Relaxed surfaces of ThY3N4 (Pm-3m)

Miller indices refer to the conventional cell with roughly a = 5.0 Å. A slab's termination, or an adsorbate's site, needn't be the most stable one. Unless it was free, the lattice is the bulk crystal's, which may come from another functional.

A (100) slab with N2ThY beyond the crystal's formula (N10Th3Y7), relaxed in r2SCAN:
20
Lattice="4.9776 0 0 0 4.9776 0 0 0 25.5751" pbc="T T F"
Th 0 0 7.81
N 2.489 0 7.937
N 0 2.489 7.937
Y 2.489 2.489 8.028
N 0 0 10.175
Y 2.489 0 10.342
Y 0 2.489 10.342
N 2.489 2.489 10.289
Th 0 0 12.788
N 2.489 0 12.788
N 0 2.489 12.788
Y 2.489 2.489 12.788
Y 2.489 0 15.233
Y 0 2.489 15.233
N 2.489 2.489 15.287
N 0 0 15.4
Y 2.489 2.489 17.547
N 2.489 0 17.638
N 0 2.489 17.638
Th 0 0 17.765
